Relaxed structures: amorphous Si68Al25Y7 oxide

A learned potential made each cell by melting and quenching, and set its density. DFT then relaxed only the atoms.

A cell of the glass (Al8O53Si19Y2), relaxed in r2SCAN:
82
Lattice="10.5417 0 0 0 10.5417 0 0 0 10.5417" pbc="T T T"
O 4.361 1.697 0.221
O 8 10 0.165
O 3.513 9.597 0.308
O 10.193 2.873 0.594
Si 4.096 3.261 0.668
Al 2.84 0.565 0.799
Si 9.002 3.925 0.877
O 5.474 3.862 1.226
Si 9.918 6.734 1.26
O 8.844 7.928 1.544
O 7.861 3.109 1.68
O 2.877 3.161 1.711
O 9.372 5.258 1.741
Si 8.373 9.477 1.69
O 0.742 6.979 2.013
O 2.55 0.408 2.474
Si 6.464 3.409 2.451
O 9.468 10.366 2.53
O 7.092 9.56 2.669
Si 2.887 3.812 3.188
O 4.024 4.894 3.162
O 5.79 2.21 3.251
O 1.399 4.456 3.542
O 6.764 4.63 3.509
Al 1.279 6.306 3.502
O 5.591 7.642 3.498
O 2.807 7.198 3.629
Al 4.374 6.474 3.723
Y 2.722 9.466 3.817
Si 6.14 9.089 3.881
O 4.91 10.116 4.038
Si 9.958 0.163 4.059
O 0.251 1.52 4.079
O 2.866 2.725 4.427
O 0.335 9.389 4.534
Al 1.029 2.93 4.663
O 0.325 6.754 4.844
Y 4.828 1.526 4.974
Si 6.583 4.804 5.097
O 8.809 0.262 5.217
O 5.161 5.763 5.255
O 6.883 9.089 5.402
Si 0.075 8.109 5.631
O 7.728 5.672 5.762
O 6.207 3.453 5.891
O 3.028 10.128 5.987
O 0.418 3.543 6.097
O 3.63 7.579 6.18
Si 7.664 10.295 6.249
O 9.15 8.119 6.269
O 6.594 0.998 6.398
Si 4.674 6.483 6.653
Al 7.857 7.082 6.727
O 1.196 8.383 6.767
Si 2.75 8.826 6.892
Al 6.973 2.535 7.291
O 8.616 3.019 7.305
O 6.029 7.156 7.278
Si 10.1 3.632 7.434
O 4.084 5.271 7.547
O 8.087 9.998 7.833
O 9.979 5.231 7.854
O 5.324 2.874 8.274
O 3.172 8.669 8.428
O 0.427 2.942 8.623
O 8.068 6.819 8.566
Si 4.76 4.384 8.737
O 5.013 10.402 8.792
O 7.174 1.493 9.145
Al 6.332 6.88 9.055
Si 9.233 5.786 9.156
Si 8.265 0.262 9.288
O 5.983 5.224 9.286
O 9.752 0.821 9.425
Al 5.42 1.391 9.357
Si 4.278 9.159 9.527
Si 0.271 1.969 9.907
O 3.661 4.081 9.884
O 5.37 8.008 9.857
O 8.544 4.558 9.974
O 10.128 6.642 10.181
O 1.635 1.289 10.334

A cell of the glass (Al6O50Si19Y2), relaxed in r2SCAN:
77
Lattice="10.3662 0 0 0 10.3662 0 0 0 10.3662" pbc="T T T"
Si 10.31 2.225 0.013
O 3.354 9.26 0.021
O 7.588 4.625 0.211
Al 10.159 9.54 0.371
O 6.427 2.328 0.612
O 1.964 5.769 0.622
O 0.729 8.11 0.557
Si 8.225 6.008 0.735
O 2.119 0.804 1.182
O 9.777 5.888 1.212
Al 3.215 4.535 1.422
Si 0.797 6.731 1.369
Si 3.393 10.185 1.353
O 4.71 0.719 1.465
O 0.156 2.311 1.613
Si 6.099 1.406 1.895
O 9.571 10.017 1.904
O 7.38 6.579 2.003
O 7.111 0.197 2.225
Si 1.606 1.939 2.223
O 2.566 3.188 2.255
O 4.068 5.471 2.512
O 1.208 6.945 2.922
O 3.168 9.618 2.893
Si 8.522 0.096 3.051
O 6.115 2.35 3.243
Si 7.16 6.083 3.554
O 1.55 1.218 3.733
O 8.785 1.594 3.696
O 7.551 4.543 3.654
Si 4.309 5.585 4.083
Si 2.873 0.22 4.188
O 5.703 6.424 4.175
Al 7.737 2.932 4.287
O 8.541 9.52 4.357
Si 1.514 6.567 4.504
O 4.039 1.195 4.61
O 8.115 6.882 4.623
Al 5.052 2.566 4.678
O 3.112 6.485 4.744
O 4.44 4.154 4.815
O 0.707 5.253 4.875
Y 10.318 1.809 5.533
O 8.933 3.379 5.533
Al 7.847 8.396 5.496
O 2.403 9.795 5.501
O 0.926 7.712 5.601
O 6.548 2.428 5.75
Y 9.309 5.445 6.011
O 6.347 9.054 6.076
Si 1.381 9.008 6.479
O 0.186 10.103 6.758
O 0.978 2.746 7.119
O 8.519 7.696 7.102
O 8.534 1.25 7.292
Si 7.024 1.932 7.268
Si 5.834 9.537 7.507
O 5.977 0.779 7.685
O 4.311 9.197 7.878
O 9.887 4.855 7.96
O 1.887 8.69 8.005
Al 9.683 0.269 8.194
Si 0.831 3.968 8.161
O 2.097 5.019 8.245
O 6.909 3.102 8.408
Si 8.123 8.064 8.642
O 6.694 8.793 8.675
Si 3.263 8.556 8.902
O 3.538 6.994 9.166
O 9.178 9.232 9.18
Si 2.899 5.564 9.514
O 0.21 0.702 9.732
O 0.879 3.296 9.677
O 8.166 6.974 9.804
O 8.771 2.362 10.004
Si 7.369 3.16 9.977
O 3.88 4.495 10.181

A cell of the glass (Al8O53Si19Y2), relaxed in r2SCAN:
82
Lattice="10.5417 0 0 0 10.5417 0 0 0 10.5417" pbc="T T T"
Si 5.548 7.153 0.029
O 2.234 1.865 0.115
O 9.323 8.923 0.196
Al 9.36 4.764 0.332
O 1.891 7.18 0.297
O 6.878 7.953 0.408
Si 10.267 10.15 0.644
O 8.883 6.362 0.665
Si 8.403 7.824 0.968
Si 6.037 1.377 1.263
O 4.644 2.23 1.251
O 4.517 7.483 1.269
O 9.49 0.78 1.356
Si 3.011 2.11 1.477
O 9.044 3.654 1.548
O 5.558 10.395 1.494
O 0.918 9.615 1.61
Al 2.783 7.218 1.787
O 2.408 3.481 2.088
Al 8.905 2.137 2.25
Al 4.887 8.988 2.272
O 2.673 0.894 2.54
O 7.039 1.934 2.486
O 8.385 8.227 2.529
O 3.077 8.862 2.642
Si 1.89 10.043 2.831
O 2.449 5.968 2.913
Si 2.2 4.452 3.362
O 5.89 8.404 3.522
Si 7.443 8.801 3.718
O 9.627 2.135 3.817
O 7.546 10.374 3.867
Al 6.715 1.281 4.148
O 0.737 4.258 4.081
O 1.13 9.962 4.228
O 5.017 1.686 4.356
O 3.346 3.907 4.407
Si 10.516 3.012 4.805
Si 4.294 2.877 5.14
O 8.077 8.182 5.077
O 1.224 2.13 5.402
O 6.784 5.959 5.575
O 7.256 1.688 5.774
Al 0.438 10.195 5.794
O 5.495 3.65 5.966
O 9.497 3.222 6.106
Si 7.508 7.258 6.245
O 4.157 5.811 6.302
O 9.63 0.586 6.384
Si 5.618 5.222 6.424
O 1.128 6.348 6.444
Si 8.687 1.854 6.528
O 3.571 2.15 6.464
Si 1.992 1.779 6.777
O 0.237 8.751 6.805
O 1.828 0.158 6.888
Al 2.782 6.409 7.121
O 8.891 6.843 7.061
Si 10.483 7.18 7.138
O 6.304 8.039 7.059
O 3.394 8.146 7.36
Y 5.652 1.636 7.544
Si 4.952 8.577 7.823
O 6.259 5.318 7.917
O 4.978 10.182 7.916
O 7.942 1.949 8.052
O 1.45 2.426 8.101
Y 1.674 9.202 8.505
O 2.558 5.764 8.726
O 0.429 7.267 8.75
O 5.42 3.142 9.023
Si 6.195 4.5 9.301
O 4.935 7.866 9.284
Al 0.847 1.899 9.635
Si 8.176 2.434 9.62
O 7.785 4.066 9.714
Si 1.338 6.156 9.69
O 0.497 0.077 9.772
O 9.747 2.461 9.789
O 0.4 4.952 10.147
O 5.704 5.547 10.438
O 7.069 1.584 10.5

A cell of the glass (Al6O50Si19Y2), relaxed in r2SCAN:
77
Lattice="10.3662 0 0 0 10.3662 0 0 0 10.3662" pbc="T T T"
O 9.388 8.468 0.043
O 5.335 6.462 0.374
O 4.819 2.246 0.503
Si 7.907 8.333 0.689
O 0.401 5.361 1.029
O 0.904 10.083 0.991
Si 2.309 0.46 1.195
Al 6.301 2.632 1.331
O 6.63 4.334 1.369
O 7.697 6.879 1.384
Si 6.38 5.899 1.516
O 7.754 9.582 1.736
O 3.384 9.883 1.938
O 2.11 1.842 2.008
O 2.541 7.349 2.166
Y 1.296 5.773 2.833
O 6.05 1.848 2.94
Si 3.143 8.589 2.906
O 8.794 1.39 3.018
O 5.795 6.152 3.009
Si 8.309 10.196 3.137
O 0.251 3.176 3.398
Si 1.742 2.482 3.47
O 9.643 9.381 3.516
O 2.574 3.9 3.659
O 4.506 8.293 3.756
Si 9.192 2.631 3.997
O 8.058 3.764 4.062
O 2.061 9.196 4.085
Si 5.005 6.82 4.227
O 0.39 7.111 4.194
O 7.076 10.161 4.205
Si 5.927 0.972 4.314
Si 0.395 8.67 4.435
O 4.981 3.911 4.607
O 3.585 6.059 4.567
O 1.967 1.481 4.678
O 4.496 0.447 4.82
Si 3.531 4.456 4.911
Al 6.611 3.649 4.992
Al 2.845 0.082 5.257
O 9.491 2.142 5.527
O 5.97 6.765 5.544
O 6.46 1.95 5.62
O 0.291 9.305 5.895
O 2.866 4.216 6.32
O 6.663 4.434 6.664
O 9.936 4.501 6.662
Si 6.727 6.1 6.835
Si 9.947 2.886 6.891
O 8.282 6.527 6.903
O 2.749 9.623 6.91
O 0.543 6.98 7.307
Al 1.071 8.64 7.272
O 0.989 2.429 7.477
Si 9.711 5.931 7.469
Y 6.364 2.437 7.778
Al 2.261 3.624 7.84
O 8.682 2.463 7.976
O 5.966 6.53 8.188
O 4.874 0.739 8.525
O 3.786 2.966 8.53
Al 3.615 9.781 8.463
O 1.022 9.312 8.866
O 9.48 5.5 9.025
O 1.563 4.553 9.114
O 4.252 8.336 9.094
Si 5.549 7.459 9.471
Si 4.084 1.786 9.572
Si 8.901 2.126 9.631
O 9.464 0.622 9.687
O 6.784 8.462 9.878
O 2.882 0.708 9.984
Si 0.207 4.704 9.97
O 7.349 2.206 10.135
Si 0.009 9.692 10.05
O 9.909 3.194 10.235

A cell of the glass (Al8O53Si19Y2), relaxed in r2SCAN:
82
Lattice="10.5417 0 0 0 10.5417 0 0 0 10.5417" pbc="T T T"
O 1.244 5.7 0.023
O 4.907 1.174 0.084
O 5.116 4.362 0.18
O 10.147 10.134 0.243
O 2.648 3.393 0.347
O 5.063 8.805 0.322
Si 6.623 8.17 0.425
O 3.803 6.57 0.493
O 2.265 8.859 0.493
Al 1.215 2.328 0.72
O 9.225 5.453 0.659
O 10.201 3.042 0.812
Al 2.581 5.148 0.935
O 7.651 0.691 0.989
O 10.462 7.699 0.988
Si 3.697 8.207 1.001
Si 0.69 9.076 1.017
Al 5.97 0.864 1.516
Si 9.378 4.153 1.615
O 7.171 8.054 1.895
O 7.9 3.743 2.103
O 5.699 2.379 2.32
O 1.449 1.823 2.442
O 0.796 9.745 2.465
O 2.673 5.005 2.61
O 3.777 8.324 2.611
O 5.511 10.257 2.705
O 10.195 4.447 3.024
Si 6.755 3.234 3.122
Si 1.497 0.399 3.273
O 3.045 0.128 3.524
Al 7.81 7.901 3.52
Si 4.298 9.634 3.504
O 9.263 7.008 3.605
Y 1.665 3.812 3.866
O 6.011 4.476 3.856
Al 9.724 5.595 4.31
O 7.471 2.443 4.403
O 6.693 6.945 4.504
O 8.031 9.282 4.558
O 0.694 0.5 4.68
Si 6.581 5.471 4.987
O 4.601 9.344 5.053
O 0.654 5.333 5.245
O 9.971 2.697 5.264
O 8.222 4.767 5.283
Si 8.421 3.078 5.536
Si 0.599 1.661 5.786
O 1.957 2.557 5.765
Si 8.032 9.249 6.139
O 5.668 5.351 6.323
O 3 5.49 6.414
O 8.465 0.216 6.636
Si 4.966 9.117 6.619
Si 1.369 5.666 6.691
O 6.568 9.014 6.803
O 9.062 8.193 6.862
Si 4.392 6.072 7.041
O 0.972 7.178 7.046
O 4.358 7.658 6.973
O 8.124 2.704 7.086
O 0.452 1.281 7.34
O 4.352 10.205 7.654
Si 7.963 1.224 7.774
O 0.98 4.59 7.793
Si 10.32 7.924 7.861
Y 2.045 2.818 8.055
O 6.562 1.09 8.432
O 0.397 9.279 8.428
O 4.45 5.675 8.616
O 4.072 2.44 8.679
Al 4.913 0.871 8.774
Al 0.215 0.367 8.879
O 8.957 0.801 9.103
O 9.874 6.933 9.081
O 1.314 1.41 9.768
Si 5.059 5.824 10.098
O 7.668 9.087 10.07
O 6.377 6.728 10.219
Al 4.306 2.855 10.409
Si 10.353 6.405 10.537
Si 8.509 10.421 10.488

A cell of the glass (Al6O52Si20Y2), relaxed in r2SCAN:
80
Lattice="10.5046 0 0 0 10.5046 0 0 0 10.5046" pbc="T T T"
O 8.527 9.503 0.212
O 8.996 4.678 0.312
Si 0.08 4.762 0.592
Al 7.165 8.589 0.581
O 7.475 6.76 0.724
O 10.162 0.927 0.753
O 3.95 2.189 1.041
O 0.706 3.328 1.013
O 3.312 8.113 1.071
O 0.308 6.009 1.59
Si 0.594 1.841 1.682
O 4.85 6.257 1.947
O 1.947 1.021 2.025
O 4.543 10.424 2.087
Si 3.578 1.17 2.217
Al 6.465 6.727 2.194
O 6.688 8.518 2.33
Si 3.692 7.278 2.434
O 2.388 6.529 3.05
Si 0.795 6.341 3.103
O 10.468 2.318 3.172
Al 5.419 9.463 3.208
O 2.343 3.661 3.362
O 5.188 4.076 3.477
O 7.166 5.94 3.613
O 4.329 8.182 3.621
O 3.933 1.787 3.693
O 0.146 7.653 3.79
O 0.282 5.024 3.945
Si 3.811 3.362 4.043
Si 0.857 3.508 3.983
Si 6.57 4.459 4.226
O 7.553 3.222 4.332
O 9.095 9.724 4.399
Y 8.319 1.176 4.609
O 6.173 10.423 4.554
Si 9.799 8.409 4.972
Al 7.158 6.85 5.335
O 0.809 2.947 5.481
O 3.752 3.849 5.547
O 8.856 7.165 5.586
O 6.256 5.297 5.672
O 6.476 8.296 5.979
Si 6.172 9.863 6.111
O 0.112 8.745 6.337
Al 4.591 5.07 6.428
O 3.974 6.683 6.644
O 7.43 0.356 6.685
O 9.329 1.931 6.7
Si 10.462 3.172 6.834
O 9.764 4.582 6.947
O 4.944 10.189 7.084
O 2.337 0.045 7.281
Y 10.268 6.573 7.477
Si 8.075 1.499 7.709
O 2.208 5.265 7.708
Al 1.11 9.401 7.677
O 7.115 2.76 7.84
O 4.981 4.303 7.884
Si 3 6.73 7.909
O 1.721 7.728 7.918
Si 3.709 0.05 8.105
O 0.957 2.938 8.103
Si 6.243 3.847 8.697
Si 1.792 4.144 8.809
O 4.082 1.419 8.878
O 0.122 9.873 9.035
O 8.601 1.019 9.119
O 7.115 5.129 9.094
O 9.043 6.851 9.138
O 3.795 6.885 9.305
O 3.485 9.464 9.286
O 2.993 3.627 9.698
O 0.788 5.095 9.678
Si 9.547 0.01 10.024
Si 4.169 2.562 10.015
O 5.684 3.132 10.031
Si 8.181 5.861 10.03
Si 4.112 8.251 10.159
O 5.684 8.551 10.24
